Relaxed structures from a DFT study of these cases:
- an O vacancy with added H near the interface of amorphous HfO2 on amorphous InGaZnO4
- an O vacancy near the interface of amorphous HfO2 on amorphous InGaZnO4

They can include metastable forms and reference structures, such as a clean host or a free molecule. Learned potentials proposed many of the starting structures, and made any amorphous part.

A periodic cell (Ga20HHf40In20O159Zn20, charge +2, net moment 1 μB), relaxed in r2SCAN:
260
Lattice="11 0 0 0 11 0 0 0 26.3517" pbc="T T T"
O 8.017 1.112 0.085
O 6.17 8.436 0.128
In 1.786 9.344 0.333
O 5.239 0.139 0.514
O 4.451 5.774 0.475
Ga 0.885 4.386 0.737
O 3.526 8.315 0.732
O 10.337 5.585 0.779
In 9.658 2.178 1.015
Zn 5.288 2.097 1.073
O 0.28 7.951 1.141
O 7.673 9.863 1.545
O 7.217 5.489 1.71
Zn 7.024 7.555 1.675
In 9.73 9.597 1.925
In 4.903 9.652 1.919
O 0.771 10.328 1.883
In 1.906 1.087 1.976
O 0.744 2.88 1.987
O 1.868 5.431 1.976
Zn 7.337 0.668 2.147
O 3.678 2.21 2.216
Ga 9.044 5.551 2.211
In 3.697 6.64 2.314
O 8.846 7.516 2.301
O 6.683 2.479 2.401
Ga 0.727 6.834 2.55
O 9.323 0.843 2.688
O 9.25 3.7 2.667
O 5.413 7.82 2.829
Zn 2.989 3.824 2.938
O 3.221 10.51 2.869
Zn 6.268 4.273 2.994
O 2.05 7.905 3.159
O 5.872 10.934 3.445
O 4.541 4.936 3.475
O 10.482 5.971 3.619
Ga 1.625 9.683 3.638
Zn 4.252 1.007 3.764
In 0.117 3.886 3.835
Zn 8.185 2.541 3.976
O 10.393 9.311 3.97
O 1.211 0.694 4.12
O 2.007 4.102 4.588
O 7.667 6.054 4.565
In 9.145 7.639 4.555
In 10.178 0.408 4.65
In 5.818 7.289 4.832
Ga 6.831 10.456 4.921
O 3.701 6.891 4.957
O 7.332 8.738 5.005
O 6.742 3.372 5.059
O 10.14 2.71 5.22
O 8.147 0.771 5.275
O 3.714 1.823 5.405
O 2.091 9.523 5.469
In 3.68 4.87 5.58
Ga 7.252 4.896 5.945
In 2.006 0.714 6.123
Zn 5.377 2.272 6.118
Ga 3.001 8.078 6.136
O 5.937 0.153 6.396
O 5.634 5.699 6.374
O 9.897 7.563 6.519
O 10.948 10.774 6.519
O 4.745 8.553 6.76
Zn 0.372 8.838 6.81
Ga 10.564 3.133 6.98
Ga 7.659 1.056 7.143
O 1.807 7.496 7.391
O 0.02 4.84 7.479
O 8.283 4.969 7.47
Ga 4.819 10.224 7.542
O 0.938 1.998 7.61
O 3.265 4.56 7.596
Ga 9.707 6.169 7.658
O 9.122 2.24 7.794
O 6.38 2.334 7.755
Zn 5.507 7.045 7.788
O 3.09 10.826 7.756
Zn 1.711 5.671 8.046
O 8.368 10.645 8.099
In 10.326 0.439 8.419
O 7.131 7.353 8.784
O 0.507 9.578 8.872
In 7.731 3.524 8.968
Zn 1.907 2.344 9.202
O 5.639 10.5 9.167
Ga 4.133 4.595 9.289
O 4.462 6.502 9.322
Ga 2.278 10.069 9.267
O 10.108 6.753 9.418
In 7.479 9.276 9.355
Zn 5.398 1.513 9.538
O 3.818 2.762 9.635
O 3.554 8.945 9.946
O 6.006 4.503 10.112
O 2.338 5.486 10.089
Ga 10.799 8.403 10.126
O 2.08 0.539 10.325
O 7.122 1.988 10.297
O 10.061 0.975 10.375
In 6.23 6.62 10.589
Ga 3.076 7.214 10.571
O 8.857 4.066 10.697
O 9.172 9.098 10.704
Ga 9.475 5.79 10.871
O 1.187 2.883 10.957
Ga 4.791 9.978 11.034
O 1.308 7.933 11.097
O 6.337 8.822 11.223
In 8.304 0.677 11.345
O 4.932 0.793 11.445
Zn 0.56 0.584 11.562
In 3.223 1.957 11.64
Ga 1.59 4.559 11.555
Zn 6.708 3.381 11.747
O 8.013 6.5 11.777
O 10.906 5.316 11.931
O 4.482 6.697 11.995
O 3.245 4 12.302
In 9.82 3.282 12.448
In 8.435 8.471 12.633
O 3.945 9.431 12.621
O 0.257 9.959 12.612
O 7.785 2.132 12.891
Ga 0.953 8.306 12.969
O 10.528 1.473 13.092
Ga 4.37 5.169 13.056
O 8.113 10.536 13.085
Zn 5.308 8.219 13.188
O 6.077 4.441 13.345
O 2.36 1.183 13.369
O 1.911 6.62 13.38
O 10.248 7.529 13.416
O 0.724 3.838 13.722
Zn 7.535 5.905 13.787
O 9.137 4.68 13.944
Zn 3.043 10.416 13.902
Zn 10.061 10.709 13.9
Hf 0.06 5.748 14.129
O 7.012 7.829 14.061
Hf 7.188 0.96 14.519
Hf 1.004 2.052 14.548
O 1.689 8.748 14.76
O 4.193 5.344 14.922
O 4.593 8.113 15.079
Hf 2.894 7.063 15.176
O 0.334 0.17 15.522
O 7.329 2.728 15.546
O 5.841 10.75 15.496
O 8.547 10.982 15.528
O 4.665 2.255 15.644
H 3.683 2.451 15.572
Hf 5.69 4.079 15.614
O 10.152 2.479 15.658
O 1.503 5.72 15.721
O 7.219 5.429 15.801
O 3.006 10.764 15.766
O 2.151 2.693 16.048
Hf 9.014 4.121 16.029
O 10.049 5.874 15.962
Hf 6.04 8.742 16.233
Hf 1.398 9.72 16.668
Hf 9.783 0.849 16.751
O 7.799 7.971 16.86
Hf 4.424 0.458 16.975
O 2.517 7.88 17.107
O 10.849 8.188 17.143
Hf 0.517 6.266 17.368
O 0.032 4.086 17.537
O 5.66 4.362 17.657
O 5.376 7.245 17.665
Hf 7.098 6.17 17.76
O 5.066 9.688 17.796
Hf 1.896 3.29 17.879
O 8.453 4.537 17.909
O 10.742 10.53 17.964
O 6.039 1.201 18.163
Hf 9.194 8.728 18.232
O 2.635 10.468 18.182
O 3.603 2.078 18.341
O 9.414 1.927 18.401
O 2.183 5.241 18.444
O 8.253 10.49 18.615
Hf 3.692 8.298 18.805
O 1.084 1.873 19.002
Hf 5.392 2.929 19.11
O 8.211 7.131 19.183
Hf 9.989 3.763 19.269
O 10.704 6.071 19.28
O 1.697 7.965 19.648
Hf 10.042 0.482 19.767
Hf 6.738 0.366 19.949
Hf 2.756 0.686 19.855
O 3.946 6.739 20.115
O 10.015 8.844 20.082
O 7.075 2.456 20.234
Hf 1.671 5.985 20.299
O 8.689 4.738 20.419
O 3.611 9.733 20.42
O 4.786 1.228 20.471
O 0.682 4.155 20.61
O 4.622 3.889 20.708
O 0.867 10.98 20.678
O 9.966 2.271 20.841
Hf 9.372 6.604 20.879
O 8.472 0.201 21.045
Hf 0.755 9.015 21.17
O 2.512 2.076 21.421
O 6.255 9.957 21.436
Hf 4.578 5.69 21.795
O 0.258 6.992 21.751
Hf 0.646 2.529 21.913
Hf 7.742 3.627 21.851
O 8.119 7.796 21.895
O 6.563 5.269 22.122
O 2.513 5.818 22.123
Hf 4.364 9.351 22.303
Hf 4.332 2.331 22.377
O 2.286 8.676 22.525
Hf 8.116 9.743 22.462
O 10.241 9.516 22.652
O 8.961 5.452 22.777
O 5.167 7.463 22.762
O 4.184 0.262 22.879
O 6.335 2.502 22.916
O 4.201 4.247 23.249
O 8.879 2.881 23.362
O 0.682 0.936 23.454
Hf 7.307 6.731 23.499
Hf 1.622 7 23.519
O 0.581 3.56 23.573
O 8.624 0.089 24.058
O 7.269 8.775 24.092
O 3.379 2.115 24.343
Hf 10.531 10.496 24.443
Hf 9.749 4.489 24.455
O 4.104 9.287 24.533
O 6.213 0.387 24.632
O 0.16 6.098 24.6
Hf 7.444 2.048 24.659
O 3.08 6.387 24.693
O 5.905 5.937 24.825
O 0.734 8.689 24.918
Hf 4.215 0.269 24.978
Hf 1.3 2.086 25.038
O 8.584 6.409 25.123
Hf 4.036 4.399 25.248
Hf 4.652 7.492 25.471
O 8.224 3.736 25.617
O 5.601 3.157 25.801
Hf 7.363 10.066 25.814
O 10.782 3.318 25.925
Hf 10.211 7.34 25.879
O 9.377 9.288 25.918
O 10.922 0.812 25.967
O 2.302 3.75 26.038
O 2.463 0.402 26.152
Zn 6.807 4.893 26.284

A periodic cell (Ga20HHf40In20O159Zn20, charge +2, net moment 1 μB), relaxed in r2SCAN:
260
Lattice="11 0 0 0 11 0 0 0 26.3517" pbc="T T T"
O 7.908 1.007 0.064
O 6.092 8.348 0.097
In 1.757 9.26 0.276
O 5.204 0.052 0.47
O 4.411 5.674 0.451
Ga 0.881 4.311 0.729
O 3.482 8.229 0.692
In 9.557 2.138 0.917
O 10.36 5.537 0.864
Zn 5.26 1.992 1.026
O 0.248 7.904 1.129
O 7.627 9.755 1.54
Zn 7.004 7.478 1.612
O 7.199 5.403 1.703
In 4.873 9.551 1.85
In 1.893 1.021 1.913
In 9.71 9.55 1.868
O 0.763 10.263 1.851
O 0.754 2.819 1.987
O 1.857 5.349 1.988
Zn 7.295 0.578 2.085
O 3.669 2.138 2.194
Ga 9.014 5.488 2.249
In 3.666 6.576 2.239
O 8.822 7.443 2.281
O 6.649 2.404 2.367
Ga 0.691 6.756 2.51
O 9.29 0.802 2.627
O 9.237 3.634 2.66
O 5.392 7.732 2.789
O 3.217 10.43 2.83
Zn 2.97 3.747 2.923
Zn 6.21 4.195 2.934
O 2.018 7.819 3.153
O 5.858 10.852 3.412
O 4.514 4.877 3.472
O 10.472 5.915 3.64
Ga 1.627 9.611 3.587
Zn 4.239 0.923 3.718
In 0.125 3.833 3.794
Zn 8.148 2.457 3.876
O 10.364 9.287 3.929
O 1.236 0.63 4.081
O 7.687 6.014 4.528
In 9.147 7.614 4.514
In 10.201 0.387 4.581
O 2.01 4.017 4.599
In 5.824 7.223 4.771
Ga 6.848 10.407 4.869
O 6.763 3.322 5.013
O 3.714 6.856 4.96
O 7.325 8.684 4.996
O 8.17 0.729 5.215
O 10.217 2.64 5.202
O 3.746 1.748 5.377
O 2.085 9.465 5.443
In 3.667 4.842 5.553
Ga 7.277 4.846 5.892
In 2.027 0.661 6.08
Zn 5.416 2.213 6.059
Ga 3.027 8.048 6.132
O 5.659 5.642 6.333
O 5.986 0.131 6.35
O 9.947 7.549 6.463
O 10.971 10.763 6.47
O 4.77 8.533 6.734
Zn 0.418 8.825 6.752
Ga 10.651 3.088 6.94
Ga 7.72 1.043 7.078
O 0.087 4.799 7.436
O 8.346 4.952 7.394
O 1.844 7.47 7.399
Ga 4.87 10.206 7.496
O 1.01 1.954 7.61
O 3.298 4.523 7.576
Ga 9.786 6.138 7.574
O 9.188 2.216 7.745
O 6.449 2.327 7.686
Zn 5.559 7.013 7.722
O 3.137 10.794 7.72
Zn 1.757 5.65 8.064
O 8.434 10.647 8.052
In 10.396 0.419 8.381
O 7.183 7.344 8.697
O 0.609 9.587 8.827
In 7.813 3.513 8.898
O 5.704 10.5 9.097
Zn 2.015 2.308 9.184
Ga 4.208 4.584 9.246
O 4.51 6.492 9.262
O 10.251 6.735 9.319
In 7.535 9.266 9.26
Ga 2.376 10.061 9.264
Zn 5.468 1.478 9.472
O 3.916 2.75 9.616
O 6.099 4.521 10.02
O 3.642 8.964 10.009
O 2.394 5.472 10.083
Ga 10.895 8.392 10.054
O 7.197 1.973 10.217
O 2.189 0.521 10.329
O 10.153 0.96 10.335
In 6.299 6.664 10.537
Ga 3.145 7.208 10.537
O 9.013 4.022 10.586
O 9.268 9.105 10.587
Ga 9.615 5.747 10.75
O 1.317 2.833 10.953
O 1.378 7.959 11.076
O 6.476 8.857 11.114
Ga 4.908 9.954 11.095
In 8.393 0.706 11.287
O 5.054 0.789 11.4
Zn 0.648 0.603 11.539
Zn 6.748 3.377 11.626
Ga 1.667 4.514 11.56
O 8.156 6.492 11.585
In 3.343 1.929 11.65
O 10.987 5.303 11.905
O 4.54 6.795 11.899
O 3.362 4.01 12.255
In 9.867 3.324 12.457
In 8.553 8.486 12.507
O 0.264 9.991 12.598
O 7.911 2.216 12.793
O 4.188 9.515 12.773
Ga 4.413 5.29 12.933
Ga 1.037 8.369 12.962
O 8.145 10.566 13
O 10.677 1.54 13.074
O 6.144 4.506 13.155
O 2.526 1.14 13.409
O 2.003 6.725 13.428
O 10.351 7.551 13.379
Zn 5.462 8.312 13.442
Zn 7.679 5.876 13.57
O 0.922 3.917 13.681
O 7.17 7.684 13.816
O 9.221 4.742 13.93
Zn 10.117 10.793 13.889
Hf 0.189 5.802 14.13
Zn 3.203 10.4 14.133
Hf 7.246 1.048 14.427
Hf 1.171 2.118 14.502
O 1.854 8.886 14.742
O 4.331 5.569 14.767
Hf 3.022 7.175 15.242
Hf 5.795 4.162 15.318
O 4.702 8.37 15.314
O 8.69 0.139 15.424
O 0.505 0.289 15.522
O 7.456 2.786 15.463
O 5.857 0.129 15.62
O 10.342 2.666 15.599
O 1.63 5.768 15.765
O 7.136 5.442 15.94
O 10.161 5.961 15.936
O 2.487 2.559 16.001
Hf 9.092 4.255 16.062
O 3.177 10.832 16.069
Hf 4.326 1.377 16.503
Hf 9.917 1.022 16.66
Hf 1.351 9.731 16.722
Hf 5.831 9.136 16.779
O 4.941 3.491 16.93
O 7.575 8.249 16.888
O 2.453 7.859 17.145
O 10.832 8.226 17.126
Hf 0.629 6.37 17.42
O 0.08 4.167 17.514
H 6.848 1.523 17.617
Hf 1.941 3.352 17.776
O 5.199 7.477 17.833
O 8.48 4.617 17.9
Hf 6.955 6.237 17.929
O 10.554 10.563 17.881
O 5.977 1.364 18.007
Hf 9.121 8.8 18.154
O 9.254 1.952 18.288
O 3.512 2.035 18.377
O 2.272 10.204 18.395
O 2.217 5.226 18.599
O 5.118 9.923 18.569
O 8.016 10.472 18.597
O 1.015 1.97 18.811
Hf 3.566 8.44 19.021
Hf 5.291 3.165 19.145
O 5.929 5.038 19.056
O 8.239 7.199 19.142
Hf 9.936 3.74 19.221
O 10.626 6.017 19.267
Hf 9.696 0.397 19.734
O 1.647 7.779 19.707
Hf 2.591 0.717 19.782
Hf 6.338 0.127 19.921
O 9.983 9.03 20.002
O 6.892 2.444 20.165
O 4.642 1.196 20.435
O 8.669 4.694 20.445
Hf 1.408 5.799 20.407
O 4.239 7.416 20.619
O 3.073 9.845 20.648
O 0.569 0.136 20.682
O 0.499 4.021 20.693
O 9.738 2.198 20.759
O 4.296 3.841 20.774
Hf 9.271 6.564 20.894
O 8.147 0.131 21.023
Hf 0.779 9.086 21.094
O 2.344 1.992 21.41
O 6.028 9.801 21.474
Hf 7.618 3.506 21.741
O 0.133 6.988 21.739
Hf 4.574 5.688 21.765
Hf 0.441 2.24 21.878
O 7.975 7.734 21.858
O 6.507 5.195 22.118
O 2.487 5.858 22.079
Hf 4.184 9.184 22.322
Hf 4.184 2.289 22.352
Hf 7.999 9.675 22.447
O 2.099 8.633 22.623
O 10.127 9.482 22.608
O 8.917 5.467 22.811
O 4.073 0.171 22.857
O 6.205 2.418 22.879
O 5.078 7.33 23.112
O 8.75 2.808 23.286
O 4.144 4.24 23.252
O 0.629 0.786 23.457
O 0.445 3.374 23.523
Hf 7.259 6.641 23.541
Hf 1.514 6.934 23.534
O 8.552 0.021 24.047
O 7.284 8.672 24.113
O 3.301 2.064 24.309
Hf 9.699 4.357 24.377
Hf 10.445 10.383 24.424
O 3.982 9.219 24.528
O 6.149 0.257 24.566
Hf 7.333 1.945 24.599
O 0.067 5.981 24.603
O 2.953 6.313 24.738
Hf 4.149 0.198 24.909
O 5.899 5.758 24.861
O 0.631 8.573 24.916
Hf 1.229 2.018 25.011
Hf 4.024 4.295 25.237
O 8.499 6.277 25.213
Hf 4.608 7.37 25.359
O 8.246 3.557 25.635
O 5.584 3.012 25.743
Hf 7.296 9.977 25.799
O 10.822 0.763 25.936
O 10.765 3.289 25.922
Hf 10.143 7.223 25.905
O 9.32 9.202 25.934
O 2.276 3.646 26.03
O 2.397 0.337 26.118
Zn 6.875 4.797 26.261

A periodic cell (Ga20HHf40In20O159Zn20, charge +1), relaxed in r2SCAN:
260
Lattice="11 0 0 0 11 0 0 0 26.3517" pbc="T T T"
O 7.902 0.993 0.05
O 6.098 8.343 0.096
In 1.759 9.259 0.266
O 4.433 5.667 0.449
O 5.202 0.05 0.466
Ga 0.898 4.317 0.726
O 3.488 8.226 0.682
In 9.537 2.154 0.896
O 10.376 5.549 0.88
Zn 5.27 1.991 1.015
O 0.247 7.918 1.125
O 7.634 9.753 1.532
Zn 7.02 7.491 1.615
O 7.215 5.412 1.706
In 4.875 9.552 1.843
O 0.773 10.272 1.844
In 1.903 1.028 1.91
In 9.72 9.566 1.859
O 0.792 2.841 1.998
O 1.873 5.367 1.976
Zn 7.301 0.577 2.076
O 3.685 2.142 2.188
In 3.68 6.582 2.229
O 6.667 2.412 2.347
Ga 9.025 5.5 2.262
O 8.836 7.456 2.286
Ga 0.698 6.764 2.5
O 9.297 0.814 2.612
O 9.253 3.643 2.66
O 5.404 7.741 2.785
O 3.225 10.437 2.827
Zn 2.975 3.749 2.92
Zn 6.215 4.2 2.925
O 2.023 7.83 3.148
O 5.869 10.861 3.407
O 4.521 4.887 3.462
O 10.488 5.928 3.645
Ga 1.632 9.621 3.585
Zn 4.247 0.926 3.714
In 0.139 3.847 3.796
Zn 8.155 2.468 3.864
O 10.379 9.31 3.923
O 1.248 0.647 4.075
O 7.707 6.039 4.519
In 9.168 7.636 4.515
In 10.214 0.408 4.576
O 2.025 4.04 4.598
In 5.845 7.251 4.769
Ga 6.862 10.432 4.869
O 6.768 3.349 4.992
O 3.735 6.886 4.954
O 7.345 8.71 4.994
O 8.183 0.757 5.209
O 10.235 2.654 5.203
O 3.757 1.759 5.369
O 2.106 9.491 5.438
In 3.688 4.869 5.542
Ga 7.293 4.867 5.88
In 2.04 0.682 6.082
Zn 5.423 2.24 6.052
Ga 3.05 8.077 6.128
O 6 0.158 6.348
O 5.68 5.673 6.329
O 9.966 7.58 6.462
O 10.989 10.784 6.468
O 4.789 8.561 6.739
Zn 0.442 8.852 6.762
Ga 10.665 3.113 6.941
Ga 7.734 1.075 7.08
O 0.101 4.829 7.42
O 8.361 4.981 7.38
O 1.863 7.502 7.393
Ga 4.89 10.236 7.502
O 1.027 1.983 7.612
O 3.324 4.574 7.568
Ga 9.798 6.167 7.573
O 9.2 2.245 7.743
O 6.458 2.364 7.673
Zn 5.581 7.038 7.725
O 3.154 10.817 7.73
Zn 1.767 5.682 8.046
O 8.45 10.679 8.051
In 10.417 0.446 8.378
O 7.202 7.37 8.701
O 0.644 9.622 8.838
In 7.823 3.556 8.893
O 5.722 10.536 9.101
Zn 1.994 2.346 9.216
Ga 4.215 4.629 9.243
O 4.522 6.553 9.279
O 10.276 6.768 9.312
In 7.542 9.296 9.264
Ga 2.402 10.124 9.294
Zn 5.461 1.521 9.467
O 3.904 2.8 9.63
O 6.095 4.561 10.014
O 2.406 5.526 10.056
Ga 10.907 8.43 10.054
O 3.643 9.039 10.108
O 7.201 2.019 10.202
O 10.2 0.988 10.331
O 2.195 0.585 10.351
O 9.064 4.061 10.543
In 6.31 6.695 10.547
Ga 3.153 7.258 10.546
O 9.275 9.127 10.583
Ga 9.63 5.791 10.746
O 1.267 2.902 10.961
O 1.377 7.973 11.088
O 6.479 8.872 11.125
In 8.416 0.73 11.235
Ga 4.945 10.011 11.161
O 5.066 0.855 11.394
Ga 1.669 4.583 11.517
Zn 0.666 0.619 11.59
Zn 6.702 3.389 11.623
O 8.166 6.515 11.583
In 3.351 1.986 11.69
O 0.003 5.35 11.911
O 4.532 6.853 11.937
O 3.33 4.067 12.252
In 9.927 3.35 12.402
In 8.531 8.514 12.507
O 0.255 9.993 12.615
O 7.936 2.263 12.744
Ga 4.411 5.315 12.942
O 4.338 9.678 12.915
O 8.133 10.605 12.942
Ga 0.995 8.356 12.972
O 10.621 1.543 13.08
O 6.141 4.549 13.142
O 2.392 1.145 13.352
O 1.989 6.725 13.438
O 10.322 7.555 13.396
Zn 5.447 8.248 13.451
Zn 7.696 5.873 13.586
O 0.855 3.904 13.734
O 7.179 7.678 13.829
O 9.232 4.735 13.923
Zn 10.048 10.799 13.877
Hf 0.171 5.801 14.149
Zn 3.013 10.434 14.085
Hf 7.227 1.196 14.328
Hf 1.092 2.108 14.555
O 1.843 8.88 14.741
O 4.307 5.545 14.777
H 5.242 10.481 14.782
Hf 5.757 4.124 15.316
Hf 3.011 7.161 15.255
O 4.715 8.3 15.332
O 8.556 0.145 15.384
O 7.499 2.825 15.423
O 0.409 0.247 15.515
O 5.819 10.877 15.464
O 10.286 2.601 15.653
O 1.62 5.762 15.778
O 10.146 5.961 15.948
O 2.421 2.547 16.02
O 7.132 5.381 15.965
O 3.157 10.844 16.037
Hf 9.087 4.237 16.062
Hf 4.342 1.369 16.576
Hf 9.78 0.946 16.667
Hf 1.349 9.749 16.726
Hf 5.874 8.933 16.847
O 4.888 3.48 16.934
O 7.628 8.097 16.914
O 10.847 8.214 17.13
O 2.46 7.862 17.153
Hf 0.619 6.355 17.432
O 0.061 4.17 17.505
Hf 1.914 3.355 17.788
O 5.21 7.32 17.825
O 8.504 4.564 17.924
O 10.571 10.551 17.878
O 5.798 1.232 17.973
Hf 7.001 6.11 17.977
Hf 9.141 8.733 18.178
O 9.274 1.914 18.327
O 3.418 2.057 18.408
O 2.285 10.224 18.392
O 8.047 10.415 18.513
O 2.203 5.227 18.606
O 5.147 9.757 18.591
O 0.957 2.044 18.912
Hf 3.547 8.399 19.031
Hf 5.283 3.037 19.093
O 5.969 4.915 19.093
Hf 9.971 3.687 19.231
O 8.239 7.148 19.19
O 10.627 6.006 19.283
Hf 9.716 0.366 19.728
O 1.63 7.769 19.712
Hf 6.333 0.131 19.779
Hf 2.567 0.711 19.802
O 10.004 9.016 20.004
O 6.886 2.322 20.128
O 4.606 1.148 20.426
Hf 1.414 5.794 20.42
O 8.693 4.638 20.474
O 4.23 7.345 20.593
O 3.067 9.807 20.645
O 0.58 0.118 20.694
O 0.479 4.035 20.746
O 9.718 2.162 20.797
O 4.33 3.777 20.775
O 8.135 0.074 20.947
Hf 9.283 6.52 20.924
Hf 0.782 9.071 21.116
O 2.336 1.983 21.437
O 6.018 9.793 21.454
Hf 7.595 3.417 21.682
Hf 4.602 5.623 21.738
O 0.151 6.979 21.756
O 7.976 7.728 21.848
Hf 0.434 2.235 21.883
O 6.543 5.151 22.116
O 2.506 5.828 22.086
Hf 4.184 2.257 22.338
Hf 4.211 9.169 22.304
Hf 7.957 9.671 22.412
O 2.112 8.611 22.634
O 10.123 9.48 22.599
O 8.963 5.524 22.837
O 4.059 0.147 22.855
O 6.201 2.367 22.861
O 5.095 7.301 23.09
O 4.163 4.216 23.249
O 8.717 2.837 23.281
O 0.626 0.78 23.459
O 0.43 3.363 23.535
Hf 7.268 6.631 23.526
Hf 1.532 6.913 23.532
O 8.538 0.024 24.018
O 7.275 8.663 24.103
O 3.301 2.047 24.309
Hf 9.704 4.355 24.373
Hf 10.428 10.379 24.406
O 4.003 9.2 24.521
O 6.143 0.248 24.561
Hf 7.317 1.945 24.598
O 0.084 5.971 24.622
O 2.972 6.295 24.741
Hf 4.145 0.184 24.9
O 5.912 5.744 24.854
O 0.629 8.57 24.911
Hf 1.229 2.011 25.014
Hf 4.04 4.288 25.232
O 8.496 6.266 25.234
Hf 4.625 7.359 25.345
O 5.602 2.996 25.723
O 8.269 3.537 25.657
Hf 7.294 9.969 25.785
O 10.81 0.768 25.929
O 10.78 3.298 25.932
Hf 10.148 7.221 25.902
O 9.316 9.2 25.919
O 2.291 3.64 26.027
O 2.395 0.33 26.114
Zn 6.917 4.822 26.254
